Relaxed crystal structures

Ti2GeWN6 (R-3m), relaxed in r2SCAN:
{"group": "R-3m", "cell": {"a": 3.015, "c": 43.69}, "sites": [["Ti", "6c", 0, 0, 0.2714], ["Ge", "3a", 0, 0, 0], ["W", "3b", 0, 0, 0.5], ["N", "6c", 0, 0, 0.0781], ["N", "6c", 0, 0, 0.1901], ["N", "6c", 0, 0, 0.3583]]}

Ti2GeWN6 (Pna21), relaxed in r2SCAN:
{"group": "Pna2_1", "cell": {"a": 5.106, "b": 8.923, "c": 9.536}, "sites": [["Ti", "4a", 0.2031, 0.1492, 0.5807], ["W", "4a", 0.6766, 0.0395, 0.8057], ["Ge", "4a", 0.1703, 0.1565, 0.0165], ["Ti", "4a", 0.8085, 0.1613, 0.3213], ["N", "4a", 0.9933, 0.3218, 0.4469], ["N", "4a", 0.516, 0.4926, 0.4488], ["N", "4a", 0.6495, 0.9952, 0.214], ["N", "4a", 0.163, 0.158, 0.2113], ["N", "4a", 0.8391, 0.1662, 0.692], ["N", "4a", 0.509, 0.1706, 0.9517]]}

Ti2GeWN6 (P21/c), relaxed in r2SCAN:
{"group": "P2_1/a", "cell": {"a": 12.89, "b": 6.207, "c": 5.875, "beta": 102.87}, "sites": [["Ge", "4e", 0.8383, 0.875, 0.7832], ["W", "4e", 0.8328, 0.3749, 0.7883], ["Ti", "4e", 0.0845, 0.8839, 0.6908], ["Ti", "4e", 0.0856, 0.3646, 0.691], ["N", "4e", 0.9062, 0.8764, 0.0954], ["N", "4e", 0.908, 0.3743, 0.0951], ["N", "4e", 0.2458, 0.8788, 0.2603], ["N", "4e", 0.2452, 0.3714, 0.2598], ["N", "4e", 0.5752, 0.8756, 0.418], ["N", "4e", 0.576, 0.374, 0.4334]]}

Ti2GeWN6 (R3), relaxed in r2SCAN:
{"group": "R3", "cell": {"a": 5.095, "c": 13.948}, "sites": [["Ti", "3a", 0, 0, 0.145], ["W", "3a", 0, 0, 0.3546], ["Ti", "3a", 0, 0, 0.6363], ["Ge", "3a", 0, 0, 0.8552], ["N", "9b", 0.3107, 0.0046, 0.2444], ["N", "9b", 0.6972, 0.0155, 0.7465]]}

Ti2GeWN6 (Ibca), relaxed in r2SCAN:
{"group": "Ibca", "cell": {"a": 9.412, "b": 9.463, "c": 9.461}, "sites": [["Ge", "8b", 0.25, 0.25, 0.25], ["W", "8c", 0.463, 0, 0.25], ["Ti", "8d", 0.25, 0.4635, 0], ["Ti", "8e", 0, 0.25, 0.4594], ["N", "16f", 0.3982, 0.1476, 0.3798], ["N", "16f", 0.3802, 0.3909, 0.1608], ["N", "16f", 0.1599, 0.3777, 0.3889]]}

Ti2GeWN6 (Pc), relaxed in r2SCAN:
{"group": "Pc", "cell": {"a": 16.089, "b": 5.962, "c": 5.164, "beta": 89.53}, "sites": [["N", "2a", 0, 0.1249, 0.0001], ["N", "2a", 0, 0.625, 0], ["W", "2a", 0.0667, 0.125, 0.3319], ["W", "2a", 0.0666, 0.625, 0.3319], ["N", "2a", 0.1534, 0.125, -0.0042], ["N", "2a", 0.1534, 0.625, -0.0041], ["Ti", "2a", 0.2333, 0.125, 0.6602], ["Ti", "2a", 0.2333, 0.625, 0.6601], ["N", "2a", 0.3067, 0.125, 0.325], ["N", "2a", 0.3068, 0.625, 0.325], ["Ti", "2a", 0.3846, 0.125, -0.0105], ["Ti", "2a", 0.3846, 0.625, -0.0105], ["N", "2a", 0.4525, 0.125, 0.6545], ["N", "2a", 0.4524, 0.625, 0.6545], ["Ge", "2a", 0.5684, 0.125, 0.6513], ["Ge", "2a", 0.5683, 0.6251, 0.6513], ["N", "2a", 0.6062, 0.125, -0.0164], ["N", "2a", 0.6061, 0.6249, -0.0164], ["N", "2a", 0.8092, 0.2072, 0.3461], ["N", "2a", 0.8116, 0.2923, 0.1587]]}

Ti4Ge2N7 (R-3m), relaxed in r2SCAN:
{"group": "R-3m", "cell": {"a": 3.024, "c": 51.961}, "sites": [["N", "3a", 0, 0, 0], ["Ti", "6c", 0, 0, 0.6901], ["N", "6c", 0, 0, 0.3801], ["Ti", "6c", 0, 0, 0.0704], ["N", "6c", 0, 0, 0.7578], ["Ge", "6c", 0, 0, 0.7936], ["N", "6c", 0, 0, 0.1384]]}

Ti2GeWN6 (P21/c), relaxed in r2SCAN:
{"group": "P2_1/c", "cell": {"a": 31.836, "b": 5.939, "c": 5.138, "beta": 88.64}, "sites": [["Ti", "4e", -0.0014, 0.1252, 0.2518], ["N", "4e", 0.038, 0.1264, 0.5785], ["N", "4e", 0.0386, 0.6258, 0.5775], ["Ti", "4e", 0.0774, 0.1224, 0.9222], ["Ti", "4e", 0.0801, 0.6353, 0.8887], ["N", "4e", 0.1143, 0.1345, 0.247], ["N", "4e", 0.1111, 0.6097, 0.2246], ["Ti", "4e", 0.1526, 0.1019, 0.5657], ["N", "4e", 0.1926, 0.1325, 0.894], ["N", "4e", 0.1937, 0.6175, 0.9067], ["W", "4e", 0.2327, 0.1243, 0.2265], ["W", "4e", 0.2314, 0.6268, 0.234], ["N", "4e", 0.271, 0.124, 0.8876], ["N", "4e", 0.2707, 0.6247, 0.8945], ["Ge", "4e", 0.3292, 0.1248, 0.8818], ["Ge", "4e", 0.329, 0.625, 0.8829], ["N", "4e", 0.3483, 0.1251, 0.5454], ["N", "4e", 0.3482, 0.6252, 0.5467], ["N", "4e", 0.454, -0.0459, 0.6663], ["N", "4e", 0.4534, 1.0452, -0.1487]]}

Ti2GeWN6 (P-1), relaxed in r2SCAN:
{"group": "P-1", "cell": {"a": 5.125, "b": 5.125, "c": 34.818, "alpha": 86.02, "beta": 86.16, "gamma": 60}, "sites": [["Ti", "2i", 0.0703, 0.2371, 0.2809], ["Ti", "2i", 0.2573, 0.1076, 0.7191], ["Ti", "2i", 0.2824, 0.7906, 0.6511], ["Ti", "2i", 0.3387, 0.8385, 0.5], ["Ti", "2i", 0.3841, 0.8757, 0.3489], ["Ti", "2i", 0.3983, 0.565, 0.2809], ["Ge", "2i", 0.096, 0.5924, 0.1952], ["Ge", "2i", 0.2375, 0.7412, 0.8039], ["Ge", "2i", 0.4292, 0.9255, 0.196], ["W", "2i", 0.0288, 0.8439, 0.4261], ["W", "2i", 0.2983, 0.4832, 0.5739], ["W", "2i", 0.355, 0.1907, 0.426], ["N", "2i", 0.016, 0.1619, 0.4628], ["N", "2i", 0.0386, 0.1833, 0.3897], ["N", "2i", 0.0605, 0.8991, 0.3165], ["N", "2i", 0.0802, 0.575, 0.2489], ["N", "2i", 0.1011, 0.2641, 0.1776], ["N", "2i", 0.1152, 0.4524, 0.994], ["N", "2i", 0.193, 0.8637, 0.0745], ["N", "2i", 0.2327, 0.0678, 0.8224], ["N", "2i", 0.2533, 0.7585, 0.7506], ["N", "2i", 0.2857, 0.4471, 0.6835], ["N", "2i", 0.3063, 0.1256, 0.6103], ["N", "2i", 0.325, 0.152, 0.5373], ["N", "2i", 0.3305, 0.9497, 0.0851], ["N", "2i", 0.361, 0.5069, 0.4628], ["N", "2i", 0.3848, 0.5295, 0.3897], ["N", "2i", 0.4066, 0.2068, 0.3166], ["N", "2i", 0.4134, 0.9082, 0.2494], ["N", "2i", 0.4353, 0.598, 0.1776]]}

Ti2GeWN6 (P21/c), relaxed in r2SCAN:
{"group": "P2_1/c", "cell": {"a": 27.41, "b": 5.977, "c": 5.173, "beta": 89.26}, "sites": [["Ti", "4e", -0.0061, 0.1331, 0.2587], ["N", "4e", 0.042, 0.1407, 0.6057], ["N", "4e", 0.0407, 0.6128, 0.5668], ["Ti", "4e", 0.0872, 0.1161, 0.9407], ["N", "4e", 0.1325, 0.1372, 0.2533], ["N", "4e", 0.1367, 0.6086, 0.2837], ["Ti", "4e", 0.177, 0.1203, 0.6112], ["Ti", "4e", 0.1722, 0.6309, 0.6121], ["N", "4e", 0.2176, 0.1217, 0.9292], ["N", "4e", 0.2165, 0.6285, 0.9308], ["N", "4e", 0.2679, 0.1254, 0.9333], ["N", "4e", 0.2672, 0.6246, 0.9327], ["W", "4e", 0.3126, 0.1246, 0.2632], ["W", "4e", 0.3124, 0.6253, 0.2625], ["N", "4e", 0.3566, 0.1248, 0.9265], ["N", "4e", 0.3565, 0.6252, 0.9267], ["Ge", "4e", 0.4242, 0.125, 0.9219], ["Ge", "4e", 0.4242, 0.625, 0.9219], ["N", "4e", 0.4459, 0.125, 0.5869], ["N", "4e", 0.4459, 0.625, 0.587]]}

Ti2GeWN6 (Pc), relaxed in r2SCAN:
{"group": "Pc", "cell": {"a": 32.242, "b": 5.932, "c": 5.134, "beta": 89.88}, "sites": [["N", "2a", 0, 0.1247, 0.5833], ["N", "2a", 0.0003, 0.6249, 0.5843], ["Ge", "2a", 0.0189, 0.1251, 0.9164], ["Ge", "2a", 0.0191, 0.6252, 0.9175], ["N", "2a", 0.0764, 0.1255, 0.913], ["N", "2a", 0.0767, 0.6259, 0.9198], ["W", "2a", 0.1143, 0.1252, 0.2452], ["W", "2a", 0.1153, 0.6236, 0.2537], ["N", "2a", 0.154, 0.1174, 0.9063], ["N", "2a", 0.1529, 0.6323, 0.9209], ["Ti", "2a", 0.1932, 0.161, 0.581], ["N", "2a", 0.2322, 0.118, 0.2528], ["N", "2a", 0.2331, 0.6345, 0.2436], ["W", "2a", 0.2729, 0.1229, 0.9121], ["W", "2a", 0.2704, 0.6238, 0.9105], ["N", "2a", 0.31, 0.1344, 0.2434], ["N", "2a", 0.3108, 0.6186, 0.2507], ["Ti", "2a", 0.3505, 0.6476, 0.5873], ["N", "2a", 0.3915, 0.1402, 0.9336], ["N", "2a", 0.3882, 0.6159, 0.9104], ["Ti", "2a", 0.4222, 0.115, 0.2726], ["Ti", "2a", 0.4247, 0.6277, 0.2409], ["N", "2a", 0.4629, 0.124, 0.5891], ["N", "2a", 0.4636, 0.624, 0.5892], ["Ti", "2a", 0.5006, 0.1255, 0.9213], ["Ti", "2a", 0.502, 0.6244, 0.9222], ["N", "2a", 0.5394, 0.1243, 0.2555], ["N", "2a", 0.5394, 0.6258, 0.2544], ["Ti", "2a", 0.578, 0.1256, 0.5905], ["Ti", "2a", 0.5775, 0.6244, 0.5872], ["N", "2a", 0.612, 0.1244, 0.9212], ["N", "2a", 0.6118, 0.6258, 0.9214], ["Ge", "2a", 0.6697, 0.1249, 0.9207], ["Ge", "2a", 0.6693, 0.6252, 0.9206], ["N", "2a", 0.6891, 0.1253, 0.5868], ["N", "2a", 0.6889, 0.6246, 0.5871], ["N", "2a", 0.8053, 0.2922, 0.6936], ["N", "2a", 0.787, 0.2058, 0.8427], ["N", "2a", 0.8834, 0.2077, 0.1936], ["N", "2a", 0.9017, 0.2946, 0.3417]]}

Ti2GeWN6 (P21/m), relaxed in r2SCAN:
{"group": "P2_1/m", "cell": {"a": 32.297, "b": 5.944, "c": 5.135, "beta": 90.92}, "sites": [["Ti", "2e", 0, 0.25, 0], ["Ti", "2c", 0, 0, 0.5], ["N", "2e", 0.0383, 0.25, 0.3333], ["N", "2e", 0.0383, 0.75, 0.3333], ["N", "4f", 0.0376, 0, 0.842], ["Ti", "2e", 0.0752, 0.25, 0.6646], ["Ti", "2e", 0.0752, 0.75, 0.6646], ["Ti", "4f", 0.0799, 0, 0.1803], ["N", "2e", 0.1137, 0.25, -0.0074], ["N", "2e", 0.1137, 0.75, -0.0074], ["N", "4f", 0.1083, 0, 0.5243], ["Ti", "4f", 0.1507, 0, 0.8371], ["N", "2e", 0.1889, 0.25, 0.6619], ["N", "2e", 0.1889, 0.75, 0.6619], ["N", "4f", 0.1915, 0, 0.1418], ["W", "2e", 0.2299, 0.25, -0.0117], ["W", "2e", 0.2299, 0.75, -0.0117], ["W", "4f", 0.2272, 0, 0.4834], ["N", "2e", 0.2661, 0.25, 0.6518], ["N", "2e", 0.2661, 0.75, 0.6519], ["N", "4f", 0.2673, 0, 0.1614], ["Ge", "2e", 0.3236, 0.25, 0.6605], ["Ge", "2e", 0.3236, 0.75, 0.6606], ["Ge", "4f", 0.3247, 0, 0.1635], ["N", "2e", 0.3438, 0.25, 0.3313], ["N", "2e", 0.3437, 0.75, 0.3313], ["N", "4f", 0.3423, 0, 0.8295], ["N", "2e", 0.4404, 0.25, 0.8886], ["N", "2e", 0.4548, 0.25, 0.0829], ["N", "2e", 0.4626, 0.75, 0.4212], ["N", "2e", 0.4436, 0.75, 0.5954]]}

Ti2GeWN6 (P21/c), relaxed in r2SCAN:
{"group": "P2_1/c", "cell": {"a": 31.659, "b": 6.015, "c": 5.201, "beta": 91.31}, "sites": [["Ti", "4e", -0.0014, 0.1244, 0.2498], ["N", "4e", 0.0377, 0.1271, 0.5905], ["N", "4e", 0.0388, 0.6258, 0.5884], ["Ti", "4e", 0.0777, 0.1236, 0.9485], ["Ti", "4e", 0.0799, 0.6373, 0.9107], ["N", "4e", 0.1135, 0.1353, 0.2797], ["N", "4e", 0.1109, 0.6075, 0.2577], ["Ti", "4e", 0.1526, 0.099, 0.612], ["N", "4e", 0.1936, 0.1357, 0.9301], ["N", "4e", 0.1892, 0.6199, 0.9442], ["W", "4e", 0.2284, 0.0917, 0.2493], ["W", "4e", 0.2285, 0.6577, 0.2857], ["N", "4e", 0.2633, 0.1252, 0.5971], ["N", "4e", 0.2705, 0.6295, 0.5983], ["Ge", "4e", 0.322, 0.1243, 0.6022], ["Ge", "4e", 0.3291, 0.6251, 0.6031], ["N", "4e", 0.3427, 0.1301, 0.9349], ["N", "4e", 0.3455, 0.6195, 0.9429], ["N", "4e", 0.4639, 1.0588, 0.2485], ["N", "4e", 0.4409, -0.0522, 1.1553]]}

Ti2GeWN6 (P21/c), relaxed in r2SCAN:
{"group": "P2_1/c", "cell": {"a": 29.788, "b": 5.947, "c": 5.298, "beta": 84.64}, "sites": [["Ti", "4e", -0.0033, 0.1183, 0.2605], ["N", "4e", 0.0381, 0.1297, 0.5842], ["N", "4e", 0.0372, 0.6068, 0.5486], ["W", "4e", 0.0876, 0.0896, 0.9079], ["N", "4e", 0.1147, 0.1375, 0.2], ["N", "4e", 0.1274, 0.6279, 0.2993], ["Ti", "4e", 0.1627, 0.6116, 0.6166], ["N", "4e", 0.2102, 0.1369, 1.0347], ["N", "4e", 0.198, 0.6283, 0.9355], ["W", "4e", 0.2376, 0.0907, 0.329], ["N", "4e", 0.2858, 0.1342, 0.6398], ["N", "4e", 0.2887, 0.6083, 0.6872], ["Ti", "4e", 0.3291, 0.1236, 1.0104], ["Ti", "4e", 0.3216, 0.6241, 1.0152], ["N", "4e", 0.3635, 0.1233, 0.3027], ["N", "4e", 0.3611, 0.6239, 0.3016], ["Ge", "4e", 0.4261, 0.1245, 0.2731], ["Ge", "4e", 0.4236, 0.6251, 0.2742], ["N", "4e", 0.4455, 0.1234, 0.931], ["N", "4e", 0.4446, 0.627, 0.9343]]}

Ti2GeWN6 (Cc), relaxed in r2SCAN:
{"group": "Cc", "cell": {"a": 9.781, "b": 8.844, "c": 5.19, "beta": 98.51}, "sites": [["Ti", "4a", 0, 0.0864, 0], ["Ti", "4a", 0.2457, 0.4031, 0.8044], ["Ge", "4a", 0.4537, 0.0951, 0.8598], ["W", "4a", 0.2466, 0.2074, 0.2977], ["N", "4a", 0.127, 0.0725, 0.3788], ["N", "4a", 0.1467, 0.4073, 0.433], ["N", "4a", 0.149, 0.2465, 0.965], ["N", "4a", 0.378, 0.2554, 0.6545], ["N", "4a", 0.3818, 0.4293, 0.1648], ["N", "4a", 0.3925, 0.079, 0.1771]]}
